Relaxed structures from a DFT study of interstitial H near the interface of amorphous HfO2 on amorphous InGaZn4O7

They can include metastable forms and reference structures, such as a clean host or a free molecule. Learned potentials proposed many of the starting structures, and made any amorphous part.

A periodic cell (Ga11HHf40In11O157Zn44, charge -1), relaxed in r2SCAN:
264
Lattice="11 0 0 0 11 0 0 0 26.5684" pbc="T T T"
O 4.362 8.617 0.136
O 2.947 6.506 0.598
O 0 7.173 0.587
In 1.542 2.554 0.787
O 6.744 8.997 0.943
O 9.7 9.538 0.936
Zn 0.135 10.841 1.022
Zn 7.335 7.144 1.144
O 6.155 5.583 1.314
Zn 5.912 1.8 1.385
O 1.33 4.505 1.403
Zn 2.826 8.376 1.41
O 1.822 9.972 1.484
In 7.965 10.536 1.613
O 5.153 10.992 1.582
Zn 4.396 6.065 1.929
O 10.883 1.629 1.997
Zn 3.296 0.056 2.144
Zn 10.171 7.97 2.196
O 7.81 1.455 2.367
O 2.646 1.884 2.435
Zn 5.515 9.156 2.546
O 5.442 3.23 2.582
O 8.911 4.149 2.666
Zn 6.933 4.392 2.68
Ga 9.32 2.384 2.763
O 8.432 7.277 2.799
O 4.203 7.823 2.869
Zn 1.471 5.179 3.163
O 3.455 5.429 3.579
O 7.039 9.96 3.603
Zn 1.001 1.855 3.681
In 3.755 3.233 3.706
O 0.128 6.507 3.655
O 10.267 9.18 3.936
O 3.982 10.602 4.011
In 9.054 5.724 4.12
Zn 5.786 0.273 4.358
O 1.728 3.542 4.402
O 9.984 1.892 4.505
Zn 8.217 8.712 4.479
O 7.1 4.895 4.615
Ga 3.619 7.046 4.596
O 2.194 8.362 4.586
Zn 10.156 10.957 4.722
Ga 0.413 7.954 4.774
O 5.027 2.082 5.028
O 1.282 0.314 5.077
Ga 2.744 10.04 5.171
Zn 6.381 3.371 5.461
O 8.285 7.207 5.68
O 5.062 7.392 5.689
Zn 1.061 4.701 5.883
O 10.06 4.968 5.856
Zn 9.579 3.074 6.094
Zn 6.537 6.154 6.092
O 8.909 10.4 6.107
O 2.403 6.098 6.242
O 6.02 10.856 6.367
Ga 1.197 1.362 6.63
O 0.106 7.935 6.581
O 7.784 2.425 6.72
Zn 5.38 8.992 6.734
Zn 4.687 1.307 6.758
Ga 7.696 0.507 6.936
O 0.487 3.013 6.905
O 5.37 4.515 6.869
O 3.315 9.5 6.881
In 9.481 6.581 7.33
O 2.865 1.136 7.39
Zn 10.218 9.574 7.375
Zn 3.727 5.306 7.467
Zn 2.008 7.669 7.545
O 0.107 0.321 7.697
O 7.651 5.527 7.967
O 6.363 8.345 8.33
In 6.603 3.656 8.409
O 5.253 2.02 8.488
Ga 2.687 10.467 8.463
O 7.713 0.273 8.749
Zn 0.674 3.893 8.703
O 10.718 5.576 8.716
O 3.51 6.904 8.822
O 9.417 8.401 8.752
O 1.465 9.108 8.816
O 2.638 4.152 8.866
Zn 3.341 2.363 9.203
Ga 0.262 0.936 9.44
Zn 4.661 8.354 9.453
Zn 5.761 0.565 9.642
In 6.766 6.468 9.602
O 4.22 10.251 9.586
O 2.067 0.782 9.824
O 10.703 2.612 9.796
In 7.722 9.351 9.808
O 5.379 4.895 10.018
In 10.974 8.958 10.319
Zn 8.293 1.341 10.442
O 7.393 3.112 10.389
In 3.322 5.516 10.437
O 10.128 10.9 10.396
Ga 10.32 5.92 10.454
O 6.093 8.012 10.846
O 8.469 6.128 10.857
O 4.116 2.085 11.02
O 0.575 7.116 11.045
O 6.921 10.988 11.104
Zn 5.6 3.354 11.361
O 8.978 8.884 11.499
In 3.363 10.964 11.525
Zn 8.439 4.273 11.61
O 10.444 4.552 11.705
Zn 10.77 2.626 11.761
O 1.61 9.779 11.898
O 2.324 4.573 12.046
O 3.753 6.919 12.028
Zn 2.093 7.94 12.172
O 9.094 1.59 12.305
Zn 9.465 10.629 12.286
Zn 2.748 2.633 12.369
Zn 8.353 7.397 12.541
Ga 5.205 7.94 12.594
O 4.769 9.74 12.586
O 1.019 1.786 12.925
Zn 6.442 10.764 12.975
Zn 0.581 5.422 13.076
O 5.151 3.995 13.16
O 3.705 0.918 13.433
O 6.615 7.022 13.383
O 8.171 4.094 13.515
Zn 3.471 5.052 13.622
Zn 1.095 10.82 13.688
O 6.554 1.602 13.803
O 1.45 7.061 13.754
Ga 8.283 2.269 13.884
Zn 6.487 5.103 13.933
O 9.588 6.652 13.863
O 10.254 9.928 13.901
Zn 10.821 8.076 14.346
O 7.243 9.577 14.317
O 2.921 3.162 14.362
O 10.906 4.219 14.593
Zn 4.116 10.232 14.579
Hf 4.794 2.217 14.673
O 4.603 8.156 14.672
O 2.245 9.645 14.834
Hf 1.107 2.631 14.954
O 9.367 1.511 15.177
Hf 9.265 5.238 15.303
O 3.125 5.688 15.422
Hf 2.671 7.652 15.432
Hf 8.836 10.266 15.45
O 1.054 0.783 15.555
O 7.243 5.885 15.59
Hf 6.561 7.857 15.562
O 4.782 0.64 15.985
O 5.039 3.706 16.037
O 8.146 3.715 16.139
O 0.726 7.862 16.132
O 8.532 8.323 16.178
O 7.604 0.407 16.599
O 10.377 9.94 16.683
O 1.769 3.268 16.777
Hf 1.437 10.204 16.857
O 9.826 5.985 17.049
O 5.36 6.553 17.038
O 3.056 8.731 17.116
O 5.952 9.093 17.051
Hf 8.728 2.087 17.186
Hf 3.287 4.616 17.161
Hf 6.55 4.672 17.324
Hf 10.248 7.944 17.518
Hf 5.836 0.038 17.667
O 10.2 3.479 18.033
O 1.922 0.683 18.082
O 10.105 1 18.296
O 7.199 2.796 18.279
O 2.758 6.216 18.262
Hf 4.536 7.866 18.285
Hf 0.868 2.279 18.501
O 4.821 4.292 18.494
O 7.681 5.67 18.615
O 0.699 9.158 18.567
O 4.588 9.935 18.913
O 9.011 8.699 19.048
O 7.386 0.223 19.093
Hf 9.522 5.1 19.149
O 5.07 1.514 19.218
O 2.25 3.789 19.177
O 0.108 6.665 19.224
Hf 9.264 10.7 19.608
O 6.005 7.861 19.799
H 4.155 6.768 19.873
Hf 4.128 3.242 20.086
Hf 1.725 5.65 20.111
Hf 7.123 2.023 20.302
O 8.591 3.621 20.372
O 0.541 1.986 20.496
Hf 7.828 7.875 20.48
Hf 1.02 8.886 20.459
Hf 4.326 10.997 20.549
O 2.365 10.361 20.669
O 10.901 4.626 20.752
O 8.887 1.176 20.893
O 8.907 6.301 20.962
O 2.411 7.538 21.024
O 10.797 10.406 21.035
O 5.838 3.432 21.112
O 3.286 1.701 21.152
O 3.375 4.824 21.275
O 8.336 9.644 21.398
O 6.098 0.581 21.483
Hf 9.955 2.777 21.566
Hf 4.745 7.393 21.561
Hf 1.541 0.814 21.879
O 4.718 9.459 21.851
O 10.85 7.935 22.044
O 6.74 8.046 22.287
O 1.275 5.776 22.424
O 5.772 5.887 22.458
Hf 10.143 5.906 22.51
O 7.783 2.579 22.737
Hf 6.546 10.1 22.764
O 1.549 2.999 22.858
Hf 9.931 9.928 22.933
O 10.767 1.1 23.029
Hf 6.456 4.104 22.986
O 1.343 9.723 22.997
O 10.201 3.925 23.244
Hf 2.757 4.465 23.174
O 3.663 7.357 23.319
Hf 1.616 7.649 23.304
O 8.245 5.529 23.526
O 4.555 3.469 23.62
O 8.255 10.91 23.646
O 2.535 0.824 23.718
O 8.87 8.309 23.845
Hf 7.121 7.144 24.151
O 5.683 0.614 24.275
Hf 0.357 2.497 24.536
O 0 6.79 24.509
O 6.018 8.931 24.572
Hf 7.695 1.546 24.676
O 2.474 5.715 24.793
Hf 4.039 1.851 24.853
O 10.72 9.81 24.904
O 7.1 3.604 25.017
Zn 9.037 4.218 24.956
Hf 1.798 10.42 24.977
O 9.454 2.136 25.239
O 5.604 6.107 25.19
O 2.171 8.435 25.16
O 2.314 2.989 25.395
Hf 3.927 7.198 25.391
O 10.913 4.192 25.73
Hf 9.881 8.138 25.675
O 3.608 0.065 25.87
O 0.836 0.956 26.042
O 8.198 7.061 25.967
Hf 5.505 10.205 26.123
Zn 5.837 4.422 26.289
Hf 1.091 5.712 26.339
O 7.188 0.487 26.396
O 4.975 2.653 26.419

A periodic cell (Ga11HHf40In11O157Zn44, charge -1), relaxed in r2SCAN:
264
Lattice="11 0 0 0 11 0 0 0 26.5684" pbc="T T T"
O 4.367 8.747 0.105
O 3.003 6.55 0.593
O 0.023 7.167 0.589
In 1.488 2.588 0.828
O 6.823 8.995 0.819
O 9.744 9.537 0.886
Zn 0.161 10.853 1.049
Zn 7.34 7.111 1.104
Zn 5.948 1.841 1.347
Zn 2.817 8.42 1.331
O 1.349 4.557 1.445
O 6.223 5.535 1.399
O 5.198 0.028 1.488
O 1.863 10.034 1.484
In 7.997 10.562 1.52
Zn 4.435 6.045 1.873
O 10.884 1.631 2.023
Zn 3.353 0.108 2.12
Zn 10.193 7.954 2.191
O 7.826 1.472 2.299
Zn 5.567 9.192 2.382
O 2.638 1.903 2.458
O 5.42 3.2 2.596
O 8.916 4.142 2.705
Zn 6.933 4.336 2.736
Ga 9.32 2.381 2.779
O 8.441 7.288 2.786
O 4.275 7.861 2.77
Zn 1.492 5.214 3.212
O 7.058 9.975 3.529
O 3.477 5.482 3.592
Zn 1.012 1.858 3.708
In 3.745 3.249 3.727
O 0.119 6.507 3.682
O 10.296 9.175 3.923
O 3.991 10.592 3.976
In 9.037 5.732 4.127
Zn 5.79 0.243 4.346
O 1.725 3.558 4.431
Ga 3.738 7.16 4.446
Zn 8.196 8.686 4.405
O 9.967 1.876 4.516
O 2.23 8.343 4.599
O 7.091 4.874 4.657
Zn 10.143 10.941 4.705
Ga 0.434 7.95 4.787
O 5 2.065 5.042
O 1.286 0.314 5.085
Ga 2.756 10.05 5.155
Zn 6.337 3.36 5.486
O 8.254 7.219 5.67
O 5.059 7.409 5.683
Zn 0.992 4.662 5.925
O 10.003 4.953 5.874
Zn 9.53 3.059 6.095
Zn 6.514 6.147 6.103
O 8.898 10.42 6.101
O 2.243 6.021 6.434
O 6.017 10.851 6.353
Ga 1.172 1.343 6.646
O 0.057 7.94 6.579
O 7.749 2.424 6.742
Zn 4.652 1.272 6.762
Zn 5.359 8.999 6.753
Ga 7.678 0.509 6.936
O 0.416 2.97 6.931
O 5.332 4.514 6.889
O 3.35 9.582 6.868
In 9.443 6.57 7.325
O 2.835 1.169 7.43
Zn 10.163 9.562 7.358
Zn 3.673 5.262 7.481
Zn 1.889 7.543 7.643
O 0.131 0.257 7.718
O 7.609 5.53 7.978
In 6.57 3.646 8.418
O 6.332 8.341 8.356
O 5.234 2 8.493
Ga 2.658 10.443 8.456
O 7.7 0.258 8.748
Zn 0.633 3.881 8.715
O 10.669 5.566 8.737
O 9.394 8.384 8.755
O 1.484 9.043 8.843
O 2.59 4.116 8.919
O 3.502 6.873 8.881
Zn 3.31 2.332 9.207
Ga 0.232 0.91 9.448
Zn 4.618 8.347 9.467
Zn 5.733 0.536 9.629
In 6.714 6.448 9.62
O 4.19 10.241 9.595
O 2.03 0.735 9.845
O 10.671 2.583 9.812
In 7.698 9.33 9.803
O 5.344 4.865 10.035
In 10.952 8.928 10.314
Zn 8.261 1.336 10.426
O 7.367 3.102 10.402
O 10.097 10.858 10.388
In 3.288 5.479 10.461
Ga 10.262 5.901 10.475
O 8.413 6.105 10.888
O 6.033 7.976 10.875
O 4.073 2.068 11.033
O 0.53 7.089 11.072
O 6.892 10.966 11.093
Zn 5.572 3.324 11.361
O 8.923 8.843 11.503
In 3.308 10.951 11.527
Zn 8.396 4.253 11.647
O 10.399 4.532 11.727
Zn 10.756 2.609 11.775
O 1.563 9.756 11.921
O 2.267 4.561 12.077
O 3.695 6.853 12.117
Zn 2.047 7.92 12.196
O 9.071 1.575 12.291
Zn 9.401 10.602 12.25
Zn 2.732 2.636 12.392
Zn 8.276 7.372 12.567
Ga 5.146 7.916 12.603
O 4.689 9.707 12.585
Zn 6.358 10.746 12.94
O 1.004 1.793 12.965
Zn 0.551 5.415 13.078
O 5.128 3.984 13.151
O 3.69 0.908 13.447
O 6.526 6.983 13.434
O 8.161 4.073 13.565
Zn 3.474 5.103 13.598
Zn 1.025 10.831 13.693
O 6.525 1.585 13.768
O 1.362 7.083 13.792
Ga 8.257 2.243 13.867
O 9.527 6.633 13.889
O 10.188 9.938 13.879
Zn 6.459 5.041 14.003
O 7.142 9.55 14.268
O 2.937 3.175 14.388
Zn 10.722 8.09 14.352
O 10.92 4.235 14.635
Zn 4.053 10.229 14.607
Hf 4.79 2.204 14.665
O 4.491 8.174 14.721
O 2.162 9.68 14.873
Hf 1.124 2.657 14.991
O 9.303 1.486 15.175
Hf 9.272 5.226 15.356
O 3.103 5.726 15.414
Hf 2.547 7.679 15.448
Hf 8.709 10.29 15.366
O 0.963 0.814 15.589
O 7.256 5.855 15.624
Hf 6.469 7.799 15.555
O 4.741 0.662 16.004
O 5.114 3.742 16.003
O 8.43 8.317 16.124
O 8.199 3.72 16.23
O 0.612 7.927 16.172
O 7.51 0.433 16.531
O 10.206 9.974 16.63
O 1.844 3.259 16.804
Hf 1.273 10.237 16.87
O 5.373 6.548 17.026
O 5.836 9.081 17.004
Hf 3.388 4.588 17.09
O 9.821 6.003 17.129
Hf 8.73 2.015 17.227
O 2.859 8.755 17.197
Hf 6.601 4.669 17.383
Hf 10.038 8.02 17.492
Hf 5.819 0.041 17.663
O 10.272 3.468 18.005
O 1.917 0.654 18.078
Hf 4.429 7.896 18.219
O 10.122 0.991 18.334
O 7.229 2.806 18.313
O 2.964 6.184 18.254
Hf 0.891 2.261 18.531
O 4.875 4.217 18.468
O 7.699 5.757 18.735
O 0.27 9.38 18.664
O 4.67 9.872 18.939
O 7.47 0.233 19.007
O 8.709 8.56 18.974
O 5.061 1.453 19.19
O 2.317 3.766 19.217
Hf 9.601 5.059 19.167
O 0.353 6.842 19.314
Hf 9.315 10.518 19.603
O 5.588 7.429 19.826
Hf 4.164 3.169 20.061
Hf 1.881 5.669 20.061
Hf 7.199 1.933 20.311
O 8.679 3.588 20.317
Hf 7.604 7.447 20.356
Hf 1.053 8.728 20.371
O 0.62 1.96 20.524
O 2.794 7.572 20.514
O 2.38 10.268 20.581
Hf 4.345 10.922 20.56
O 0.01 4.616 20.707
O 9.181 6.378 20.839
O 8.968 1.072 20.867
O 5.879 3.361 21.029
O 10.859 10.319 21.067
O 3.314 1.627 21.179
O 3.64 5.042 21.167
H 6.857 5.624 21.208
O 8.317 9.464 21.345
O 6.159 0.49 21.428
Hf 9.998 2.712 21.566
Hf 4.702 7.299 21.705
O 4.775 9.392 21.828
Hf 1.572 0.679 21.85
O 10.937 8.016 22.11
O 6.702 7.855 22.207
O 1.453 6.009 22.282
Hf 10.299 5.885 22.413
O 7.845 2.599 22.607
Hf 6.608 4.274 22.709
Hf 6.63 9.969 22.674
Hf 9.851 9.935 22.882
O 10.829 1.168 22.952
O 1.747 3.345 22.972
O 1.626 9.791 23.046
Hf 3.044 4.713 23.133
O 5.419 5.926 23.124
O 10.285 3.957 23.181
O 8.292 5.634 23.33
O 3.515 7.583 23.332
O 4.647 3.442 23.501
Hf 1.511 7.778 23.501
O 8.245 10.979 23.529
O 2.339 1.062 23.786
O 8.751 8.408 23.917
O 5.7 0.625 24.23
Hf 7.124 7.09 24.227
Hf 0.547 2.532 24.468
O 10.963 6.744 24.515
O 5.99 8.896 24.488
Hf 7.701 1.639 24.573
Hf 4.079 1.96 24.795
O 7.202 3.766 24.846
O 2.535 5.794 24.796
O 10.775 9.728 24.754
Zn 9.147 4.223 24.891
Hf 1.837 10.501 25.031
O 9.505 2.17 25.066
O 2.088 8.473 25.347
Hf 3.981 7.306 25.387
O 2.425 2.993 25.574
O 5.685 6.321 25.576
O 0.017 4.166 25.72
Hf 9.882 8.14 25.679
O 3.653 0.118 25.769
O 8.299 6.924 25.964
Hf 5.561 10.28 26.003
O 0.802 0.963 26.051
Zn 5.976 4.477 26.233
O 7.274 0.496 26.289
O 5.18 2.682 26.308
Hf 1.149 5.72 26.357

A periodic cell (Ga11HHf40In11O157Zn44, net moment 1 μB), relaxed in r2SCAN:
264
Lattice="11 0 0 0 11 0 0 0 26.5684" pbc="T T T"
O 4.363 8.591 0.147
O 10.905 7.117 0.584
O 2.911 6.476 0.676
In 1.539 2.506 0.823
O 6.744 8.969 0.946
O 9.705 9.509 0.886
Zn 0.162 10.789 1.069
Zn 7.326 7.114 1.157
O 6.167 5.548 1.312
Zn 5.897 1.786 1.451
O 1.318 4.454 1.47
Zn 2.849 8.36 1.506
O 1.844 9.954 1.54
O 5.168 10.974 1.546
In 7.979 10.507 1.615
O 10.895 1.587 1.989
Zn 4.424 6.012 1.976
Zn 3.324 0.04 2.183
Zn 10.166 7.952 2.217
O 7.819 1.453 2.296
O 2.663 1.858 2.457
O 5.428 3.247 2.583
O 8.933 4.136 2.643
Zn 5.538 9.14 2.587
Ga 9.329 2.369 2.746
Zn 6.957 4.368 2.687
O 8.425 7.261 2.794
O 4.241 7.786 2.879
Zn 1.483 5.159 3.224
O 3.466 5.4 3.598
O 0.138 6.507 3.638
O 7.071 9.96 3.599
Zn 1.007 1.835 3.7
In 3.765 3.212 3.748
O 10.286 9.169 3.914
O 4.037 10.551 4.012
In 9.078 5.71 4.117
Zn 5.825 0.263 4.388
O 1.74 3.512 4.429
O 9.99 1.876 4.483
Zn 8.241 8.713 4.508
O 7.134 4.878 4.605
Ga 3.625 7.012 4.626
O 2.217 8.35 4.556
Zn 10.183 10.943 4.713
Ga 0.436 7.948 4.765
O 5.062 2.057 5.028
O 1.31 0.295 5.079
Ga 2.77 10.018 5.168
Zn 6.417 3.353 5.456
O 8.326 7.191 5.679
O 5.094 7.371 5.681
Zn 1.092 4.676 5.909
O 10.1 4.957 5.856
Zn 9.608 3.061 6.084
Zn 6.579 6.141 6.083
O 8.933 10.368 6.09
O 2.439 6.09 6.209
O 6.049 10.839 6.382
Ga 1.228 1.34 6.638
O 0.149 7.928 6.578
O 7.819 2.405 6.709
Zn 5.422 8.973 6.702
Zn 4.719 1.302 6.769
Ga 7.736 0.49 6.927
O 0.495 2.982 6.917
O 5.425 4.501 6.858
O 3.325 9.469 6.881
In 9.531 6.556 7.331
O 2.897 1.115 7.402
Zn 3.771 5.283 7.411
Zn 10.241 9.555 7.359
Zn 2.043 7.671 7.523
O 0.15 0.283 7.708
O 7.717 5.496 7.96
O 6.423 8.322 8.297
In 6.681 3.624 8.379
O 5.291 2.018 8.496
Ga 2.712 10.444 8.466
O 7.768 0.267 8.744
Zn 0.676 3.878 8.701
O 2.651 4.127 8.818
O 10.764 5.584 8.765
O 3.546 6.891 8.766
O 9.462 8.385 8.756
O 1.523 9.067 8.866
Zn 3.362 2.343 9.186
Ga 0.288 0.913 9.443
Zn 4.699 8.344 9.351
Zn 5.809 0.532 9.597
In 6.806 6.439 9.572
O 4.258 10.232 9.586
O 2.09 0.749 9.838
O 10.739 2.591 9.823
In 7.769 9.342 9.781
O 5.395 4.898 10.014
In 3.321 5.498 10.341
In 10.989 8.918 10.304
O 7.449 3.106 10.402
O 10.171 10.872 10.416
Zn 8.338 1.334 10.453
Ga 10.343 5.909 10.503
O 6.121 8.018 10.792
O 8.481 6.118 10.895
O 4.112 2.078 11.014
O 0.588 7.113 11.138
O 6.95 10.981 11.088
Zn 5.632 3.313 11.269
O 8.985 8.873 11.514
In 3.396 10.966 11.504
Zn 8.458 4.264 11.648
Zn 10.83 2.625 11.77
O 10.471 4.55 11.766
O 2.361 4.558 12.032
O 3.763 6.919 12.012
O 1.663 9.801 12.013
O 9.172 1.576 12.335
Zn 2.085 7.942 12.262
Zn 9.514 10.6 12.288
Zn 2.806 2.663 12.416
Ga 5.245 7.965 12.447
Zn 8.339 7.385 12.546
O 4.767 9.732 12.649
Zn 6.49 10.74 12.937
O 1.083 1.882 13.013
O 5.183 3.92 13.09
Zn 0.679 5.388 13.1
Zn 3.694 5.267 13.285
O 3.715 0.972 13.415
O 6.534 7.032 13.397
O 8.206 4.103 13.579
O 6.672 1.558 13.801
Zn 1.168 10.755 13.756
Ga 8.383 2.274 13.9
O 9.554 6.709 13.909
O 1.47 7.049 13.874
Zn 6.468 5.034 13.996
O 10.267 9.958 13.957
O 7.268 9.581 14.293
Zn 10.829 8.088 14.379
Hf 4.892 2.187 14.57
Zn 4.1 10.22 14.636
O 2.969 3.16 14.724
O 10.985 4.297 14.67
O 4.57 8.264 14.923
Hf 1.019 2.565 15.01
O 2.27 9.591 14.997
O 3.537 5.745 15.085
O 9.533 1.693 15.247
Hf 9.295 5.262 15.311
Hf 8.828 10.31 15.444
Hf 6.558 7.879 15.472
O 1.069 0.709 15.583
O 7.255 5.922 15.573
Hf 2.667 7.549 15.578
O 5.301 3.716 15.899
O 4.794 0.719 15.977
O 0.671 7.977 16.219
O 8.522 8.377 16.153
O 8.187 3.824 16.266
O 7.61 0.578 16.486
Hf 3.362 4.36 16.544
O 10.273 10.022 16.78
O 1.688 3.217 16.869
Hf 1.363 10.188 16.928
O 6.059 9.287 17.004
O 9.761 6.034 17.096
O 5.482 6.699 17.055
Hf 8.737 2.161 17.266
Hf 6.547 4.796 17.34
O 2.436 6.108 17.256
O 2.983 8.752 17.34
Hf 10.108 8.001 17.515
Hf 5.906 0.28 17.643
H 1.579 6.203 17.705
O 10.197 3.539 18.142
Hf 4.746 8.232 18.102
O 1.883 0.669 18.157
O 7.155 2.906 18.31
O 4.607 4.339 18.26
O 10.119 1.061 18.362
Hf 0.85 2.296 18.589
O 0.455 9.205 18.724
O 7.641 5.831 18.753
O 7.489 0.371 18.999
O 8.773 8.674 18.977
O 4.822 10.091 18.958
O 5.077 1.62 19.214
Hf 9.503 5.13 19.205
O 0.232 6.529 19.196
O 2.105 3.857 19.404
Hf 9.307 10.644 19.616
O 5.579 7.505 19.841
Hf 4.098 3.364 20
Hf 7.129 2.057 20.318
Hf 7.62 7.726 20.339
O 8.56 3.633 20.401
Hf 1.561 5.525 20.426
Hf 1.139 8.867 20.516
Hf 4.333 0.102 20.575
O 0.473 2.028 20.59
O 2.636 7.431 20.65
O 2.396 10.398 20.666
O 8.88 1.126 20.912
O 10.748 4.677 20.934
O 8.885 6.418 20.997
O 3.258 1.795 21.091
O 5.817 3.508 21.073
O 10.813 10.366 21.082
O 3.452 4.932 21.333
O 8.266 9.542 21.311
O 6.102 0.594 21.472
Hf 9.859 2.753 21.668
Hf 4.608 7.379 21.685
O 4.68 9.47 21.835
Hf 1.531 0.856 21.884
O 10.953 7.882 22.037
O 6.645 7.991 22.195
O 1.306 5.796 22.493
O 5.672 5.897 22.641
Hf 10.031 5.937 22.626
O 7.783 2.563 22.696
Hf 6.538 10.046 22.71
O 1.579 3.056 22.901
Hf 9.869 9.859 22.892
Hf 6.442 4.078 22.985
O 1.477 9.641 22.997
O 10.784 1.097 23.054
O 10.18 3.933 23.333
Hf 2.819 4.473 23.257
O 3.532 7.381 23.398
O 8.158 5.469 23.492
Hf 1.491 7.636 23.513
O 4.568 3.421 23.639
O 8.242 10.861 23.592
O 2.521 0.844 23.709
O 8.861 8.172 23.745
Hf 7.03 7.096 24.124
O 5.685 0.591 24.253
O 6.05 8.92 24.521
Hf 0.378 2.474 24.567
O 10.902 6.704 24.553
Hf 7.681 1.478 24.688
O 10.707 9.69 24.793
Hf 4.053 1.805 24.878
O 2.404 5.678 24.87
O 7.102 3.554 25.007
Zn 9.026 4.127 25.026
Hf 1.805 10.407 24.969
O 9.45 2.07 25.219
O 5.539 6.095 25.253
O 2.077 8.407 25.316
O 2.331 2.943 25.448
Hf 3.858 7.148 25.497
Hf 9.801 8.107 25.698
O 3.611 0 25.832
O 10.898 4.114 25.817
O 8.123 7.035 25.925
O 0.824 0.89 26.025
Hf 5.523 10.157 26.128
O 7.243 0.376 26.34
Zn 5.85 4.38 26.312
O 5.022 2.591 26.42
Hf 1.046 5.65 26.447
